Relaxed structures from a DFT study of these cases:
- aniline adsorbed on hydroxylated wurtzite ZnO(0001), with 5.6 bridging OH per nm²
- the reaction aniline → NHPh* + H* (by N-H scission) on hydroxylated wurtzite ZnO(0001), with 5.6 bridging OH per nm²
- the reaction OH* + aniline → NHPh* + H2O on hydroxylated wurtzite ZnO(0001), with 5.6 bridging OH per nm²

They can include metastable forms and reference structures, such as a clean host or a free molecule. Learned potentials proposed many of the starting structures, and made any amorphous part.

A slab (C6H19NO54Zn48), relaxed in r2SCAN+rVV10 with the first 54 atoms held:
128
Lattice="11.174 0 0 -5.587 9.677 0 0 0 32.5" pbc="T T F"
H 0.863 1.576 6
H 6.45 1.576 6
H 0.863 4.802 6
H 6.45 4.802 6
H 0.863 8.027 6
H 6.45 8.027 6
O 0.86 1.577 6.964
O 6.447 1.577 6.964
O 3.672 3.197 6.997
O 9.259 3.197 6.997
O 0.86 4.803 6.964
O 6.447 4.803 6.964
O -1.915 6.423 6.997
O 3.672 6.423 6.997
O 0.86 8.028 6.964
O 6.447 8.029 6.964
O -1.915 9.648 6.997
O 3.672 9.648 6.997
Zn 4.475 1.585 7.592
Zn 10.062 1.585 7.592
Zn 1.898 3.19 7.626
Zn 7.486 3.19 7.626
Zn -1.112 4.81 7.592
Zn 4.475 4.81 7.592
Zn -3.688 6.416 7.626
Zn 1.898 6.416 7.626
Zn -1.112 8.036 7.592
Zn 4.475 8.036 7.592
Zn -3.688 9.642 7.626
Zn 1.898 9.642 7.626
O 4.606 1.587 9.586
O 10.193 1.587 9.586
O 1.752 3.179 9.559
O 7.339 3.179 9.559
O -0.981 4.812 9.586
O 4.606 4.812 9.586
O 1.752 6.405 9.559
O 7.339 6.405 9.559
O -0.981 8.038 9.586
O 4.606 8.038 9.586
O -3.836 9.63 9.559
O 1.752 9.63 9.559
Zn 3.638 3.2 10.166
Zn 9.225 3.2 10.166
Zn -1.949 6.425 10.166
Zn 3.638 6.425 10.166
Zn -1.949 9.651 10.166
Zn 3.638 9.651 10.166
Zn 0.864 1.565 10.272
Zn 6.451 1.565 10.272
Zn 0.864 4.791 10.272
Zn 6.451 4.79 10.272
Zn 0.864 8.016 10.272
Zn 6.451 8.016 10.272
O 9.188 0.009 12.115
O 3.587 3.215 12.144
O 9.188 3.151 12.114
O -1.982 6.393 12.126
O 3.606 6.443 12.126
O -2 9.621 12.144
O 6.414 1.575 12.204
O 0.907 4.833 12.232
O 6.455 4.789 12.224
O 0.868 8.036 12.224
O 6.494 7.993 12.233
O 0.891 1.575 12.271
Zn 4.522 1.58 12.716
Zn -1.024 4.767 12.669
Zn 4.551 4.831 12.726
Zn -1.037 8.006 12.726
Zn 4.563 8.07 12.669
Zn 10.144 1.58 12.807
Zn 1.784 3.218 12.943
Zn 7.375 3.159 12.881
Zn 7.398 6.368 12.934
Zn 1.812 6.459 12.935
Zn -3.803 9.608 12.943
Zn 1.787 9.667 12.882
O 4.404 1.578 14.649
O -1.013 4.653 14.572
O 4.574 8.181 14.571
O 4.518 4.904 14.669
O -1.07 7.929 14.668
O 7.337 0.044 14.834
O 10.169 1.578 14.756
O 7.339 3.107 14.834
O 1.78 3.292 14.995
O 7.431 6.272 14.951
O 1.845 6.558 14.951
O -3.806 9.539 14.994
Zn 0.833 1.576 15.399
Zn 9.207 3.167 15.438
Zn 3.717 3.258 15.369
Zn 0.739 4.962 15.427
Zn -1.809 6.26 15.391
Zn 3.779 6.573 15.392
Zn 6.325 7.87 15.428
Zn -1.87 9.574 15.369
Zn 3.618 9.666 15.436
Zn 6.213 1.576 15.521
Zn 6.319 4.69 15.458
Zn 0.73 8.138 15.461
O 5.351 3.242 16.653
O -0.237 9.589 16.654
O -0.356 5.995 16.793
O 5.228 6.844 16.796
O -1.576 3.514 17.302
H -0.747 5.291 17.345
H 4.835 7.553 17.341
O 4.007 9.322 17.302
N 0.429 1.576 17.431
H -0.194 0.749 17.553
H -0.186 2.408 17.555
H 5.199 3.258 17.603
H -0.392 9.573 17.603
H 8.889 3.292 17.911
H 3.295 9.539 17.91
C 1.602 1.568 18.205
H 1.745 3.711 18.301
H -3.869 9.101 18.296
C 2.202 0.358 18.566
C 2.217 2.771 18.569
C 3.384 0.355 19.296
C 3.398 2.757 19.299
H 3.848 3.698 19.597
H -1.765 9.084 19.59
C 3.992 1.551 19.664
H 4.906 1.545 20.245

A slab (C6H19NO54Zn48), relaxed in r2SCAN+rVV10 with the first 54 atoms held:
128
Lattice="11.174 0 0 -5.587 9.677 0 0 0 32.5" pbc="T T F"
H 0.863 1.576 6
H 6.45 1.576 6
H 0.863 4.802 6
H 6.45 4.802 6
H 0.863 8.027 6
H 6.45 8.027 6
O 0.86 1.577 6.964
O 6.447 1.577 6.964
O 3.672 3.197 6.997
O 9.259 3.197 6.997
O 0.86 4.803 6.964
O 6.447 4.803 6.964
O -1.915 6.423 6.997
O 3.672 6.423 6.997
O 0.86 8.028 6.964
O 6.447 8.029 6.964
O -1.915 9.648 6.997
O 3.672 9.648 6.997
Zn 4.475 1.585 7.592
Zn 10.062 1.585 7.592
Zn 1.898 3.19 7.626
Zn 7.486 3.19 7.626
Zn -1.112 4.81 7.592
Zn 4.475 4.81 7.592
Zn -3.688 6.416 7.626
Zn 1.898 6.416 7.626
Zn -1.112 8.036 7.592
Zn 4.475 8.036 7.592
Zn -3.688 9.642 7.626
Zn 1.898 9.642 7.626
O 4.606 1.587 9.586
O 10.193 1.587 9.586
O 1.752 3.179 9.559
O 7.339 3.179 9.559
O -0.981 4.812 9.586
O 4.606 4.812 9.586
O 1.752 6.405 9.559
O 7.339 6.405 9.559
O -0.981 8.038 9.586
O 4.606 8.038 9.586
O -3.836 9.63 9.559
O 1.752 9.63 9.559
Zn 3.638 3.2 10.166
Zn 9.225 3.2 10.166
Zn -1.949 6.425 10.166
Zn 3.638 6.425 10.166
Zn -1.949 9.651 10.166
Zn 3.638 9.651 10.166
Zn 0.864 1.565 10.272
Zn 6.451 1.565 10.272
Zn 0.864 4.791 10.272
Zn 6.451 4.79 10.272
Zn 0.864 8.016 10.272
Zn 6.451 8.016 10.272
O 9.223 3.185 12.116
O 3.635 9.65 12.117
O 0.797 1.575 12.225
O 6.457 1.574 12.207
O 3.604 3.202 12.173
O 0.868 4.802 12.215
O 6.478 4.871 12.21
O -1.96 6.449 12.151
O 3.627 6.387 12.15
O 0.89 7.956 12.21
O 6.455 8.026 12.216
O -1.983 9.635 12.174
Zn 4.568 1.579 12.702
Zn -1.037 4.803 12.737
Zn 4.549 8.033 12.737
Zn 7.398 3.236 12.803
Zn 4.608 4.81 12.782
Zn -0.979 8.026 12.783
Zn 1.812 9.589 12.806
Zn 10.08 1.579 12.882
Zn 1.726 3.172 12.876
Zn -3.862 9.655 12.878
Zn 1.821 6.367 12.951
Zn 7.407 6.461 12.951
O 4.587 1.577 14.718
O 7.328 3.252 14.721
O -1.069 4.823 14.66
O 4.518 8.009 14.658
O 1.744 9.575 14.725
O 9.927 1.578 14.82
O 4.698 4.706 14.764
O -0.891 8.128 14.764
O 1.731 0.027 14.86
O 1.734 3.128 14.858
O 1.905 6.248 14.94
O -3.684 6.583 14.94
Zn 6.516 1.576 15.134
Zn 3.609 3.186 15.095
Zn -1.981 9.646 15.095
Zn 3.812 6.352 15.381
Zn -1.774 6.48 15.378
Zn 0.581 1.579 15.612
Zn 9.185 3.305 15.553
Zn 0.687 4.751 15.568
Zn 6.576 4.913 15.622
Zn 0.99 7.917 15.625
Zn 6.273 8.08 15.567
Zn 3.599 9.525 15.556
O -0.219 6.465 16.748
O -0.138 3.241 16.764
O 5.365 6.369 16.75
O 5.439 9.587 16.765
O 7.908 4.152 17.03
O 2.317 8.677 17.036
N 6.625 1.575 17.311
H 7.137 0.699 17.492
H 7.138 2.449 17.493
C 5.28 1.577 17.673
H -0.275 3.3 17.713
H 5.122 3.724 17.704
H 8.288 4.749 17.682
H -0.278 6.413 17.706
H 5.301 6.428 17.707
H 2.691 8.083 17.694
H -0.467 9.108 17.708
H 5.296 9.521 17.712
C 4.578 0.369 17.786
C 4.579 2.786 17.779
C 3.201 0.378 17.981
C 3.201 2.779 17.976
C 2.501 1.579 18.073
H 2.667 3.721 18.053
H -2.922 9.115 18.059
H 1.429 1.58 18.214

A slab (C6H19NO54Zn48), relaxed in r2SCAN+rVV10 with the first 54 atoms held:
128
Lattice="11.174 0 0 -5.587 9.677 0 0 0 32.5" pbc="T T F"
H 0.863 1.576 6
H 6.45 1.576 6
H 0.863 4.802 6
H 6.45 4.802 6
H 0.863 8.027 6
H 6.45 8.027 6
O 0.86 1.577 6.964
O 6.447 1.577 6.964
O 3.672 3.197 6.997
O 9.259 3.197 6.997
O 0.86 4.803 6.964
O 6.447 4.803 6.964
O -1.915 6.423 6.997
O 3.672 6.423 6.997
O 0.86 8.028 6.964
O 6.447 8.029 6.964
O -1.915 9.648 6.997
O 3.672 9.648 6.997
Zn 4.475 1.585 7.592
Zn 10.062 1.585 7.592
Zn 1.898 3.19 7.626
Zn 7.486 3.19 7.626
Zn -1.112 4.81 7.592
Zn 4.475 4.81 7.592
Zn -3.688 6.416 7.626
Zn 1.898 6.416 7.626
Zn -1.112 8.036 7.592
Zn 4.475 8.036 7.592
Zn -3.688 9.642 7.626
Zn 1.898 9.642 7.626
O 4.606 1.587 9.586
O 10.193 1.587 9.586
O 1.752 3.179 9.559
O 7.339 3.179 9.559
O -0.981 4.812 9.586
O 4.606 4.812 9.586
O 1.752 6.405 9.559
O 7.339 6.405 9.559
O -0.981 8.038 9.586
O 4.606 8.038 9.586
O -3.836 9.63 9.559
O 1.752 9.63 9.559
Zn 3.638 3.2 10.166
Zn 9.225 3.2 10.166
Zn -1.949 6.425 10.166
Zn 3.638 6.425 10.166
Zn -1.949 9.651 10.166
Zn 3.638 9.651 10.166
Zn 0.864 1.565 10.272
Zn 6.451 1.565 10.272
Zn 0.864 4.791 10.272
Zn 6.451 4.79 10.272
Zn 0.864 8.016 10.272
Zn 6.451 8.016 10.272
O 3.593 3.186 12.111
O -2.031 6.432 12.117
O 3.555 6.402 12.118
O -1.996 9.65 12.11
O 3.606 9.675 12.149
O 6.49 1.578 12.23
O 9.194 3.164 12.15
O 0.873 4.816 12.229
O 6.487 4.791 12.228
O 0.897 8.033 12.227
O 6.461 8.011 12.227
O 0.864 1.573 12.255
Zn 4.532 8.019 12.649
Zn 4.575 1.578 12.664
Zn -1.055 4.819 12.658
Zn 4.565 4.807 12.654
Zn -1.025 8.029 12.658
Zn 10.141 1.581 12.83
Zn 1.794 3.204 12.891
Zn -3.793 9.62 12.895
Zn 7.386 3.186 12.98
Zn 1.766 6.425 12.975
Zn 7.355 6.403 12.972
Zn 1.794 9.642 12.97
O 4.533 1.575 14.58
O 4.526 4.778 14.564
O -1.098 4.894 14.571
O 4.487 7.944 14.56
O -1.067 8.055 14.566
O 10.193 1.58 14.827
O 1.819 3.233 14.906
O -3.771 9.591 14.91
O 7.418 3.201 14.979
O 1.726 6.405 15.009
O 7.311 6.428 15.001
O 1.821 9.629 14.964
Zn 3.74 3.179 15.307
Zn 3.664 6.35 15.334
Zn -1.931 6.485 15.347
Zn -1.849 9.651 15.321
Zn 0.899 1.575 15.416
Zn -1.843 3.275 15.41
Zn 3.725 9.562 15.393
Zn 0.66 4.785 15.46
Zn 6.235 8.045 15.458
Zn 6.283 1.578 15.559
Zn 6.223 4.795 15.59
Zn 0.626 8.039 15.593
O 5.304 0.008 16.676
O 5.286 3.163 16.678
O 5.021 6.201 16.832
O -0.503 3.81 16.902
O -0.605 6.656 16.856
O 5.026 9.032 16.893
H -0.791 4.635 17.324
H 4.746 8.205 17.312
N 0.824 1.547 17.51
H 5.122 0.101 17.617
H 0.179 0.735 17.56
H 0.343 2.454 17.631
H 5.105 3.01 17.61
H 4.774 5.695 17.611
H -0.869 7.203 17.601
C 1.973 1.361 18.287
H -3.773 8.898 18.268
H 2.372 3.459 18.508
C 2.4 0.068 18.611
C 2.711 2.456 18.748
C -2.058 9.558 19.397
C 3.841 2.257 19.531
H -1.757 8.55 19.665
C 4.263 0.97 19.859
H 4.388 3.115 19.908
H 5.138 0.821 20.478

A slab (C6H19NO54Zn48), relaxed in r2SCAN+rVV10 with the first 54 atoms held:
128
Lattice="11.174 0 0 -5.587 9.677 0 0 0 32.5" pbc="T T F"
H 0.863 1.576 6
H 6.45 1.576 6
H 0.863 4.802 6
H 6.45 4.802 6
H 0.863 8.027 6
H 6.45 8.027 6
O 0.86 1.577 6.964
O 6.447 1.577 6.964
O 3.672 3.197 6.997
O 9.259 3.197 6.997
O 0.86 4.803 6.964
O 6.447 4.803 6.964
O -1.915 6.423 6.997
O 3.672 6.423 6.997
O 0.86 8.028 6.964
O 6.447 8.029 6.964
O -1.915 9.648 6.997
O 3.672 9.648 6.997
Zn 4.475 1.585 7.592
Zn 10.062 1.585 7.592
Zn 1.898 3.19 7.626
Zn 7.486 3.19 7.626
Zn -1.112 4.81 7.592
Zn 4.475 4.81 7.592
Zn -3.688 6.416 7.626
Zn 1.898 6.416 7.626
Zn -1.112 8.036 7.592
Zn 4.475 8.036 7.592
Zn -3.688 9.642 7.626
Zn 1.898 9.642 7.626
O 4.606 1.587 9.586
O 10.193 1.587 9.586
O 1.752 3.179 9.559
O 7.339 3.179 9.559
O -0.981 4.812 9.586
O 4.606 4.812 9.586
O 1.752 6.405 9.559
O 7.339 6.405 9.559
O -0.981 8.038 9.586
O 4.606 8.038 9.586
O -3.836 9.63 9.559
O 1.752 9.63 9.559
Zn 3.638 3.2 10.166
Zn 9.225 3.2 10.166
Zn -1.949 6.425 10.166
Zn 3.638 6.425 10.166
Zn -1.949 9.651 10.166
Zn 3.638 9.651 10.166
Zn 0.864 1.565 10.272
Zn 6.451 1.565 10.272
Zn 0.864 4.791 10.272
Zn 6.451 4.79 10.272
Zn 0.864 8.016 10.272
Zn 6.451 8.016 10.272
O 9.167 0.022 12.125
O 3.6 3.226 12.131
O 9.213 3.177 12.138
O -2.007 6.428 12.112
O 3.578 6.442 12.133
O -2.006 9.664 12.12
O 6.454 1.571 12.218
O 0.901 4.81 12.231
O 6.468 4.76 12.236
O 0.885 8.003 12.219
O 6.462 7.99 12.229
O 0.878 1.556 12.259
Zn 4.549 1.597 12.692
Zn -1.023 4.82 12.66
Zn 4.553 4.845 12.712
Zn -1.029 8.043 12.662
Zn 4.531 8.072 12.67
Zn 10.145 1.577 12.813
Zn 7.407 3.145 12.93
Zn 1.793 3.189 12.91
Zn 7.376 6.372 12.918
Zn -3.801 9.594 12.923
Zn 1.767 9.628 12.926
Zn 1.788 6.421 12.992
O 4.476 1.649 14.618
O -1.039 4.9 14.571
O -1.1 8.086 14.568
O 4.507 8.192 14.576
O 4.54 4.938 14.655
O 10.184 1.607 14.782
O 7.469 3.101 14.927
O 1.817 3.195 14.935
O 7.368 6.3 14.94
O 1.693 9.623 14.885
O 1.787 6.42 15.019
O -3.807 9.507 14.952
Zn 3.712 0.004 15.345
Zn 3.735 3.292 15.324
Zn -1.889 6.48 15.338
Zn 9.157 0.019 15.429
Zn 0.862 1.519 15.408
Zn -1.793 3.288 15.403
Zn 6.34 4.671 15.429
Zn 3.729 6.568 15.406
Zn 6.263 7.886 15.421
Zn 0.713 4.796 15.486
Zn 6.247 1.556 15.551
Zn 0.616 8.037 15.577
O 5.269 0.059 16.691
O 5.351 3.308 16.654
O -0.539 6.685 16.827
O 5.145 6.927 16.83
O -0.454 3.797 16.902
H 4.726 7.664 17.317
O 3.947 9.433 17.316
H -0.746 4.596 17.363
H -0.239 0.717 17.547
N 0.598 1.343 17.467
H 5.054 0.171 17.624
H 0.304 2.317 17.634
H 5.263 3.433 17.602
H -0.811 7.226 17.575
H 3.21 9.62 17.902
H -4.41 8.508 18.119
C 1.71 0.917 18.211
H 2.489 2.9 18.489
C -3.676 9.232 18.463
C 2.648 1.842 18.68
C -2.572 8.814 19.193
C 3.747 1.414 19.413
H -2.447 7.757 19.404
C 3.939 0.06 19.678
H 4.452 2.144 19.794
H -0.799 9.409 20.265

A slab (C6H19NO54Zn48), relaxed in r2SCAN+rVV10 with the first 54 atoms held:
128
Lattice="11.174 0 0 -5.587 9.677 0 0 0 32.5" pbc="T T F"
H 0.863 1.576 6
H 6.45 1.576 6
H 0.863 4.802 6
H 6.45 4.802 6
H 0.863 8.027 6
H 6.45 8.027 6
O 0.86 1.577 6.964
O 6.447 1.577 6.964
O 3.672 3.197 6.997
O 9.259 3.197 6.997
O 0.86 4.803 6.964
O 6.447 4.803 6.964
O -1.915 6.423 6.997
O 3.672 6.423 6.997
O 0.86 8.028 6.964
O 6.447 8.029 6.964
O -1.915 9.648 6.997
O 3.672 9.648 6.997
Zn 4.475 1.585 7.592
Zn 10.062 1.585 7.592
Zn 1.898 3.19 7.626
Zn 7.486 3.19 7.626
Zn -1.112 4.81 7.592
Zn 4.475 4.81 7.592
Zn -3.688 6.416 7.626
Zn 1.898 6.416 7.626
Zn -1.112 8.036 7.592
Zn 4.475 8.036 7.592
Zn -3.688 9.642 7.626
Zn 1.898 9.642 7.626
O 4.606 1.587 9.586
O 10.193 1.587 9.586
O 1.752 3.179 9.559
O 7.339 3.179 9.559
O -0.981 4.812 9.586
O 4.606 4.812 9.586
O 1.752 6.405 9.559
O 7.339 6.405 9.559
O -0.981 8.038 9.586
O 4.606 8.038 9.586
O -3.836 9.63 9.559
O 1.752 9.63 9.559
Zn 3.638 3.2 10.166
Zn 9.225 3.2 10.166
Zn -1.949 6.425 10.166
Zn 3.638 6.425 10.166
Zn -1.949 9.651 10.166
Zn 3.638 9.651 10.166
Zn 0.864 1.565 10.272
Zn 6.451 1.565 10.272
Zn 0.864 4.791 10.272
Zn 6.451 4.79 10.272
Zn 0.864 8.016 10.272
Zn 6.451 8.016 10.272
O 3.592 3.187 12.11
O 9.194 3.163 12.15
O -2.031 6.433 12.118
O 3.555 6.403 12.118
O -1.996 9.65 12.11
O 3.606 9.674 12.149
O 6.49 1.576 12.23
O 0.874 4.816 12.228
O 6.486 4.792 12.228
O 0.898 8.034 12.228
O 6.46 8.011 12.228
O 0.864 1.574 12.255
Zn 4.574 1.579 12.663
Zn -1.055 4.818 12.654
Zn 4.564 4.807 12.655
Zn -1.024 8.03 12.656
Zn 4.532 8.019 12.652
Zn 10.141 1.58 12.829
Zn 1.794 3.205 12.893
Zn -3.793 9.62 12.895
Zn 7.384 3.186 12.976
Zn 1.767 6.425 12.973
Zn 7.355 6.403 12.973
Zn 1.796 9.641 12.973
O 4.533 1.577 14.579
O 4.524 4.778 14.565
O -1.098 4.892 14.566
O 4.487 7.942 14.564
O -1.065 8.056 14.565
O 10.193 1.579 14.827
O 1.818 3.235 14.908
O -3.771 9.592 14.911
O 7.414 3.202 14.974
O 1.725 6.404 15.006
O 7.313 6.427 15.003
O 1.823 9.629 14.969
Zn 3.739 3.18 15.312
Zn 3.66 6.349 15.339
Zn -1.927 6.485 15.342
Zn -1.849 9.653 15.316
Zn 0.9 1.576 15.416
Zn -1.849 3.275 15.404
Zn 3.731 9.561 15.399
Zn 0.656 4.785 15.459
Zn 6.238 8.043 15.461
Zn 6.283 1.578 15.559
Zn 6.22 4.794 15.59
Zn 0.63 8.039 15.592
O 5.296 0.004 16.677
O 5.291 3.156 16.677
O 5.014 6.194 16.836
O -0.585 6.649 16.845
O -0.523 3.81 16.899
O 5.044 9.029 16.897
H -0.806 4.637 17.32
H 4.762 8.203 17.319
N 0.811 1.57 17.509
H 5.11 0.12 17.615
H 0.221 0.721 17.579
H 0.274 2.451 17.599
H 5.104 3.021 17.611
H 4.766 5.685 17.614
H -0.844 7.18 17.605
C 1.966 1.511 18.296
H 2.177 3.643 18.436
H -3.592 9.043 18.361
C 2.501 0.274 18.674
C 2.602 2.684 18.717
C 3.638 0.218 19.468
C 3.74 2.616 19.51
H -1.561 8.93 19.777
C 4.271 1.385 19.888
H 4.207 3.533 19.853
H 5.153 1.337 20.514

A slab (C6H19NO54Zn48), relaxed in r2SCAN+rVV10 with the first 54 atoms held:
128
Lattice="11.174 0 0 -5.587 9.677 0 0 0 32.5" pbc="T T F"
H 0.863 1.576 6
H 6.45 1.576 6
H 0.863 4.802 6
H 6.45 4.802 6
H 0.863 8.027 6
H 6.45 8.027 6
O 0.86 1.577 6.964
O 6.447 1.577 6.964
O 3.672 3.197 6.997
O 9.259 3.197 6.997
O 0.86 4.803 6.964
O 6.447 4.803 6.964
O -1.915 6.423 6.997
O 3.672 6.423 6.997
O 0.86 8.028 6.964
O 6.447 8.029 6.964
O -1.915 9.648 6.997
O 3.672 9.648 6.997
Zn 4.475 1.585 7.592
Zn 10.062 1.585 7.592
Zn 1.898 3.19 7.626
Zn 7.486 3.19 7.626
Zn -1.112 4.81 7.592
Zn 4.475 4.81 7.592
Zn -3.688 6.416 7.626
Zn 1.898 6.416 7.626
Zn -1.112 8.036 7.592
Zn 4.475 8.036 7.592
Zn -3.688 9.642 7.626
Zn 1.898 9.642 7.626
O 4.606 1.587 9.586
O 10.193 1.587 9.586
O 1.752 3.179 9.559
O 7.339 3.179 9.559
O -0.981 4.812 9.586
O 4.606 4.812 9.586
O 1.752 6.405 9.559
O 7.339 6.405 9.559
O -0.981 8.038 9.586
O 4.606 8.038 9.586
O -3.836 9.63 9.559
O 1.752 9.63 9.559
Zn 3.638 3.2 10.166
Zn 9.225 3.2 10.166
Zn -1.949 6.425 10.166
Zn 3.638 6.425 10.166
Zn -1.949 9.651 10.166
Zn 3.638 9.651 10.166
Zn 0.864 1.565 10.272
Zn 6.451 1.565 10.272
Zn 0.864 4.791 10.272
Zn 6.451 4.79 10.272
Zn 0.864 8.016 10.272
Zn 6.451 8.016 10.272
O 3.593 3.15 12.127
O 9.145 3.208 12.141
O 3.583 6.379 12.127
O 3.646 9.61 12.109
O -1.957 9.668 12.146
O 0.848 1.601 12.197
O 6.469 1.588 12.242
O 0.866 4.821 12.219
O -1.975 6.463 12.153
O 0.865 7.986 12.22
O 6.475 8.025 12.223
O 6.484 4.811 12.253
Zn 10.124 1.59 12.684
Zn -1.036 4.816 12.699
Zn 4.548 4.767 12.694
Zn 4.56 7.975 12.695
Zn 1.786 0.003 12.838
Zn 4.57 1.593 12.816
Zn -1.016 8.068 12.792
Zn 1.808 9.607 12.804
Zn 1.772 3.203 12.907
Zn 7.394 6.432 12.936
Zn 7.354 3.19 12.987
Zn 1.79 6.402 12.983
O 10.036 1.567 14.606
O 4.555 4.649 14.609
O -1.115 4.825 14.63
O 4.574 7.861 14.63
O 1.91 9.526 14.738
O 1.741 0.074 14.8
O 4.631 1.586 14.778
O -1.018 8.16 14.756
O 1.698 3.199 14.851
O 1.83 6.379 14.979
O 7.412 6.505 14.983
O 7.315 3.18 15.081
Zn 3.765 9.536 15.25
Zn 9.272 3.194 15.348
Zn 3.587 0.052 15.387
Zn 6.454 1.367 15.447
Zn 3.741 6.26 15.396
Zn -1.822 6.479 15.35
Zn 6.351 8.153 15.393
Zn 0.63 1.627 15.515
Zn 3.587 3.169 15.451
Zn 6.305 4.889 15.46
Zn 0.667 4.782 15.574
Zn 0.799 8.021 15.623
O 5.305 9.527 16.602
O -0.334 3.157 16.688
O -0.272 6.393 16.718
O 5.11 5.799 16.85
O 0.635 9.635 16.991
N 3.602 0.399 17.444
O 3.528 3.112 17.358
H 3.649 1.444 17.549
H 5.435 6.459 17.471
H 4.559 0.033 17.592
H -0.385 3.115 17.647
H 5.285 9.494 17.564
H 4.06 3.841 17.698
H -0.336 6.347 17.676
H 1.324 9.661 17.661
H -2.407 7.481 17.841
C -2.979 9.508 18.262
C -3.111 8.12 18.368
H 1.832 1.731 18.862
C 1.714 0.655 18.951
C -4.122 7.567 19.144
H 6.97 6.488 19.226
C 0.705 0.095 19.724
C 6.153 8.388 19.821
H 0.023 0.744 20.262
H 5.364 7.957 20.425

A slab (H12O54Zn48), relaxed in r2SCAN+rVV10 with the first 54 atoms held:
114
Lattice="11.174 0 0 -5.587 9.677 0 0 0 32.5" pbc="T T F"
H 0.863 1.576 6
H 6.45 1.576 6
H 0.863 4.802 6
H 6.45 4.802 6
H 0.863 8.027 6
H 6.45 8.027 6
O 0.86 1.577 6.964
O 6.447 1.577 6.964
O 3.672 3.197 6.997
O 9.259 3.197 6.997
O 0.86 4.803 6.964
O 6.447 4.803 6.964
O -1.915 6.423 6.997
O 3.672 6.423 6.997
O 0.86 8.028 6.964
O 6.447 8.029 6.964
O -1.915 9.648 6.997
O 3.672 9.648 6.997
Zn 4.475 1.585 7.592
Zn 10.062 1.585 7.592
Zn 1.898 3.19 7.626
Zn 7.486 3.19 7.626
Zn -1.112 4.81 7.592
Zn 4.475 4.81 7.592
Zn -3.688 6.416 7.626
Zn 1.898 6.416 7.626
Zn -1.112 8.036 7.592
Zn 4.475 8.036 7.592
Zn -3.688 9.642 7.626
Zn 1.898 9.642 7.626
O 4.606 1.587 9.586
O 10.193 1.587 9.586
O 1.752 3.179 9.559
O 7.339 3.179 9.559
O -0.981 4.812 9.586
O 4.606 4.812 9.586
O 1.752 6.405 9.559
O 7.339 6.405 9.559
O -0.981 8.038 9.586
O 4.606 8.038 9.586
O -3.836 9.63 9.559
O 1.752 9.63 9.559
Zn 3.638 3.2 10.166
Zn 9.225 3.2 10.166
Zn -1.949 6.425 10.166
Zn 3.638 6.425 10.166
Zn -1.949 9.651 10.166
Zn 3.638 9.651 10.166
Zn 0.864 1.565 10.272
Zn 6.451 1.565 10.272
Zn 0.864 4.791 10.272
Zn 6.451 4.79 10.272
Zn 0.864 8.016 10.272
Zn 6.451 8.016 10.272
O 3.62 3.229 12.115
O 9.201 3.194 12.135
O -1.942 6.35 12.148
O 3.619 6.463 12.131
O -1.974 9.648 12.142
O 3.585 9.629 12.138
O 0.928 1.556 12.246
O 6.418 1.589 12.213
O 0.866 4.836 12.226
O 6.466 4.798 12.2
O 0.864 8.055 12.196
O 6.427 7.983 12.265
Zn 10.146 1.565 12.638
Zn 4.566 4.844 12.729
Zn -1.025 8.004 12.688
Zn 4.53 1.62 12.775
Zn 7.362 3.185 12.892
Zn 1.826 3.255 12.868
Zn -1.001 4.748 12.859
Zn 7.413 6.362 12.898
Zn 1.802 6.464 12.894
Zn 4.512 8.047 12.864
Zn -3.775 9.56 12.873
Zn 1.75 9.663 12.907
O 10.261 1.522 14.568
O 4.578 4.908 14.636
O -1.106 7.987 14.611
O 4.379 1.679 14.707
O 7.354 3.183 14.838
O -0.947 4.594 14.84
O 1.798 6.605 14.826
O 4.471 8.151 14.846
O 7.258 0.047 14.863
O 1.776 3.231 14.851
O 7.496 6.312 14.881
Zn 0.925 1.555 14.975
O -3.807 9.505 14.979
Zn -1.777 6.306 15.343
Zn -1.851 9.632 15.322
Zn 9.14 0.12 15.396
Zn 9.219 2.997 15.385
Zn 6.338 7.833 15.405
Zn 6.209 1.639 15.544
Zn 3.678 3.389 15.529
Zn 6.324 4.772 15.538
Zn 3.667 6.401 15.544
Zn 0.664 8.095 15.518
Zn 0.938 4.972 15.6
O 5.454 3.218 16.733
O 2.702 4.884 16.75
O -0.237 6.42 16.712
O 5.523 6.502 16.736
O -0.318 9.621 16.703
O 9.074 1.564 16.835
H 8.345 1.588 17.462
H -0.466 9.552 17.649
H 5.382 3.247 17.69
H 2.745 4.901 17.709
H -0.339 6.417 17.667
H 5.54 6.583 17.693
